Relaxed crystal structures

SiCl3 (C2/m), relaxed in r2SCAN+D4:
{"group": "C2/m", "cell": {"a": 6.253, "b": 10.817, "c": 7.246, "beta": 108.45}, "sites": [["Si", "4i", 0.0495, 0, 0.1689], ["Cl", "4i", 0.2362, 0, 0.7536], ["Cl", "8j", 0.2342, 0.1539, 0.275]]}

SiH2Cl2 (Cmcm), relaxed in r2SCAN+D4:
{"group": "Cmcm", "cell": {"a": 7.342, "b": 7.931, "c": 7.179}, "sites": [["Si", "4c", 0, 0.8746, 0.25], ["Cl", "8f", 0, 0.725, 0.0175], ["H", "8g", 0.1687, -0.0254, 0.25]]}

Si(CN)Cl3 (R3m), relaxed in r2SCAN+D4:
{"group": "R3m", "cell": {"a": 9.206, "c": 6.573}, "sites": [["Si", "3a", 0, 0, 0], ["C", "3a", 0, 0, 0.2808], ["N", "3a", 0, 0, 0.4565], ["Cl", "9b", 0.8792, 0.1208, 0.9132]]}

NH4SiCl3 (R3c), relaxed in r2SCAN+D4:
{"group": "R3c", "cell": {"a": 8.092, "c": 15.737}, "sites": [["Si", "6a", 0, 0, 0.269], ["N", "6a", 0, 0, 1.0302], ["H", "6a", 0, 0, 0.9652], ["H", "18b", 0.0898, 0.9539, 0.0511], ["Cl", "18b", 0.3628, 0.9139, 0.0102]]}

SiPNCl6 (C2/m), relaxed in r2SCAN+D4:
{"group": "I2/m", "cell": {"a": 11.458, "b": 7.197, "c": 11.237, "beta": 96.29}, "sites": [["P", "4i", 0.1115, 0, 0.0433], ["N", "4i", 0.9837, 0, 0.0979], ["Si", "4i", 0.9482, 0, 0.2457], ["Cl", "4i", 0.2148, 0, 0.2121], ["Cl", "4i", 0.771, 0, 0.2444], ["Cl", "8j", 0.1873, 0.2441, 1], ["Cl", "8j", 0.0053, 0.2336, 0.3338]]}

SiOSeCl6 (P-1), relaxed in r2SCAN+D4:
{"group": "P-1", "cell": {"a": 6.769, "b": 6.238, "c": 14.744, "alpha": 79.56, "beta": 90.1, "gamma": 54.78}, "sites": [["Se", "2i", 0.954, 0.9732, 0.1313], ["O", "2i", 0.1262, 0.9331, 0.233], ["Si", "2i", 0.0884, 0.9468, 0.3423], ["Cl", "2i", 0.7121, 0.884, 0.2088], ["Cl", "2i", 0.2407, 0.0287, 0.036], ["Cl", "2i", 0.6912, 0.4043, 0.1017], ["Cl", "2i", 0.3589, 0.9573, 0.3934], ["Cl", "2i", 0.7614, 0.2794, 0.3538], ["Cl", "2i", 0.1258, 0.6152, 0.414]]}

Si3H2(NH2)NCl6 (P1), relaxed in r2SCAN+D4:
{"group": "P1", "cell": {"a": 8.256, "b": 6.079, "c": 7.637, "alpha": 73.83, "beta": 119.08, "gamma": 92.39}, "sites": [["Si", "1a", 0.3382, 0.6952, 0.3087], ["Si", "1a", 0.7219, 0.529, 0.512], ["Si", "1a", 0.5034, 0.3035, 0.7288], ["N", "1a", 0.5212, 0.4982, 0.5309], ["N", "1a", 0.655, 0.7423, 0.2846], ["Cl", "1a", 0.1043, 0.6537, 0.3444], ["Cl", "1a", 0.7552, 0.1121, 0.9367], ["Cl", "1a", 0.4349, 0.4551, 0.894], ["Cl", "1a", 0.3145, 0.0799, 0.6275], ["Cl", "1a", 0.9279, 0.616, 0.7608], ["Cl", "1a", 0.8124, 0.2356, 0.4903], ["H", "1a", 0.3704, 0.9366, 0.2996], ["H", "1a", 0.2859, 0.6375, 0.115], ["H", "1a", 0.6903, 0.9027, 0.2879], ["H", "1a", 0.6555, 0.7064, 0.1635]]}

Si3H3(NH2)NCl5 (P1), relaxed in r2SCAN+D4:
{"group": "P1", "cell": {"a": 7.867, "b": 6.094, "c": 7.487, "alpha": 74.9, "beta": 106.19, "gamma": 69.88}, "sites": [["Si", "1a", 0.3382, 0.6952, 0.3087], ["Si", "1a", 0.7718, 0.497, 0.4393], ["Si", "1a", 0.5963, 0.2703, 0.711], ["N", "1a", 0.5787, 0.4832, 0.5004], ["N", "1a", 0.676, 0.7458, 0.2167], ["H", "1a", 0.2004, 0.6546, 0.3987], ["Cl", "1a", 0.8824, 0.0122, 0.8935], ["Cl", "1a", 0.482, 0.4429, 0.8785], ["Cl", "1a", 0.4468, 0.0697, 0.6391], ["Cl", "1a", 0.9641, 0.5267, 0.668], ["Cl", "1a", 0.9171, 0.1762, 0.3989], ["H", "1a", 0.3027, 0.9625, 0.2536], ["H", "1a", 0.3082, 0.6291, 0.1299], ["H", "1a", 0.6521, 0.922, 0.2098], ["H", "1a", 0.7031, 0.7184, 0.0984]]}

Si3H(NH2)NCl7 (P1), relaxed in r2SCAN+D4:
{"group": "P1", "cell": {"a": 8.355, "b": 6.794, "c": 7.794, "alpha": 65.58, "beta": 121.88, "gamma": 92.06}, "sites": [["Si", "1a", 0.335, 0.6784, 0.3087], ["Si", "1a", 0.7449, 0.4696, 0.5698], ["Si", "1a", 0.5266, 0.318, 0.7983], ["N", "1a", 0.5349, 0.4777, 0.5671], ["N", "1a", 0.6863, 0.645, 0.3072], ["Cl", "1a", 0.0899, 0.6196, 0.3014], ["Cl", "1a", 0.7989, 0.1653, 1.0873], ["Cl", "1a", 0.4005, 0.5082, 0.8598], ["Cl", "1a", 0.3804, 0.0794, 0.7559], ["Cl", "1a", 0.9413, 0.5798, 0.7863], ["Cl", "1a", 0.8532, 0.1504, 0.6674], ["Cl", "1a", 0.3563, 0.9889, 0.2801], ["H", "1a", 0.3044, 0.6697, 0.1097], ["H", "1a", 0.7402, 0.7812, 0.2785], ["H", "1a", 0.6414, 0.5986, 0.1845]]}

Si3H(NH2)NCl7 (P1), relaxed in r2SCAN+rVV10:
{"group": "P1", "cell": {"a": 8.308, "b": 6.756, "c": 7.743, "alpha": 65.48, "beta": 122.07, "gamma": 91.93}, "sites": [["Si", "1a", 0.335, 0.6784, 0.3087], ["Si", "1a", 0.7484, 0.4635, 0.5749], ["Si", "1a", 0.528, 0.3142, 0.8029], ["N", "1a", 0.5363, 0.4738, 0.57], ["N", "1a", 0.6893, 0.6406, 0.3099], ["Cl", "1a", 0.088, 0.6189, 0.3001], ["Cl", "1a", 0.8031, 0.1605, 0.0967], ["Cl", "1a", 0.3997, 0.5077, 0.8617], ["Cl", "1a", 0.381, 0.0745, 0.7605], ["Cl", "1a", 0.9461, 0.5737, 0.7938], ["Cl", "1a", 0.858, 0.1408, 0.676], ["Cl", "1a", 0.3573, 0.9898, 0.283], ["H", "1a", 0.3037, 0.6726, 0.1067], ["H", "1a", 0.7453, 0.7764, 0.282], ["H", "1a", 0.6432, 0.5946, 0.1856]]}

Si3H2(NH2)NCl6 (P1), relaxed in r2SCAN+D4:
{"group": "P1", "cell": {"a": 8.166, "b": 6.902, "c": 7.687, "alpha": 66.68, "beta": 128.73, "gamma": 93.39}, "sites": [["Si", "1a", 0.335, 0.6784, 0.3087], ["Si", "1a", 0.7909, 0.4407, 0.6445], ["Si", "1a", 0.5427, 0.311, 0.8273], ["N", "1a", 0.5519, 0.4686, 0.599], ["N", "1a", 0.7419, 0.6486, 0.3939], ["Cl", "1a", 0.0539, 0.6272, 0.2401], ["Cl", "1a", 0.852, 0.1502, 1.1587], ["Cl", "1a", 0.4065, 0.497, 0.8792], ["Cl", "1a", 0.3771, 0.0827, 0.7569], ["H", "1a", 0.9747, 0.4451, 0.8787], ["Cl", "1a", 0.8493, 0.1471, 0.6595], ["Cl", "1a", 0.3632, 0.9729, 0.3105], ["H", "1a", 0.306, 0.6828, 0.0992], ["H", "1a", 0.8161, 0.7702, 0.4092], ["H", "1a", 0.6883, 0.6357, 0.2411]]}

Si2NHCl6 (Cm), relaxed in r2SCAN+D4:
{"group": "Cm", "cell": {"a": 5.914, "b": 10.64, "c": 8.851, "beta": 113.49}, "sites": [["Si", "2a", 0.899, 0, 0.8042], ["Si", "2a", 0.1966, 0, 0.1837], ["N", "2a", 0.1579, 0, -0.0176], ["H", "2a", 0.3163, 0, -0.0366], ["Cl", "2a", 0.8568, 0, 0.1894], ["Cl", "4b", 0.3855, 0.1534, 0.3044], ["Cl", "2a", 0.0123, 0, 0.6165], ["Cl", "4b", 0.6835, 0.153, 0.7861]]}

Si3H(NH2)NCl7 (Cm), relaxed in r2SCAN+D4:
{"group": "Cm", "cell": {"a": 5.968, "b": 22.126, "c": 6.057, "beta": 119.42}, "sites": [["Si", "2a", 0, 0, 0], ["Si", "4b", 0.105, 0.1367, 0.0341], ["N", "4b", 0.1893, 0.0625, 0.0575], ["H", "4b", 0.3809, 0.0551, 0.1336], ["H", "2a", 0.7731, 0, 0.7461], ["Cl", "2a", 0.8391, 0, 0.2389], ["Cl", "4b", 0.3747, 0.1873, 0.0109], ["Cl", "4b", 0.0753, 0.1657, 0.3366], ["Cl", "4b", 0.7553, 0.1473, 0.7204]]}

Si3H(NH2)NCl7 (P1), relaxed in r2SCAN+D4:
{"group": "P1", "cell": {"a": 8.756, "b": 7.405, "c": 8.202, "alpha": 63.75, "beta": 133.19, "gamma": 95.56}, "sites": [["Si", "1a", 0.335, 0.6784, 0.333], ["Si", "1a", 0.8034, 0.446, 0.682], ["Si", "1a", 0.5805, 0.2897, 0.8589], ["N", "1a", 0.5702, 0.4712, 0.628], ["N", "1a", 0.7841, 0.6687, 0.4745], ["Cl", "1a", 0.0644, 0.6326, 0.2576], ["Cl", "1a", 0.8984, 0.1164, 0.2088], ["Cl", "1a", 0.4492, 0.4324, 0.9176], ["Cl", "1a", 0.4236, 0.0796, 0.7611], ["Cl", "1a", 0.8173, 0.202, 0.6323], ["Cl", "1a", 0.3667, 0.9554, 0.3261], ["Cl", "1a", 0.2695, 0.6997, 0.0325], ["H", "1a", 1.0001, 0.3922, 0.9503], ["H", "1a", 0.8614, 0.7707, 0.5286], ["H", "1a", 0.6947, 0.7185, 0.2877]]}
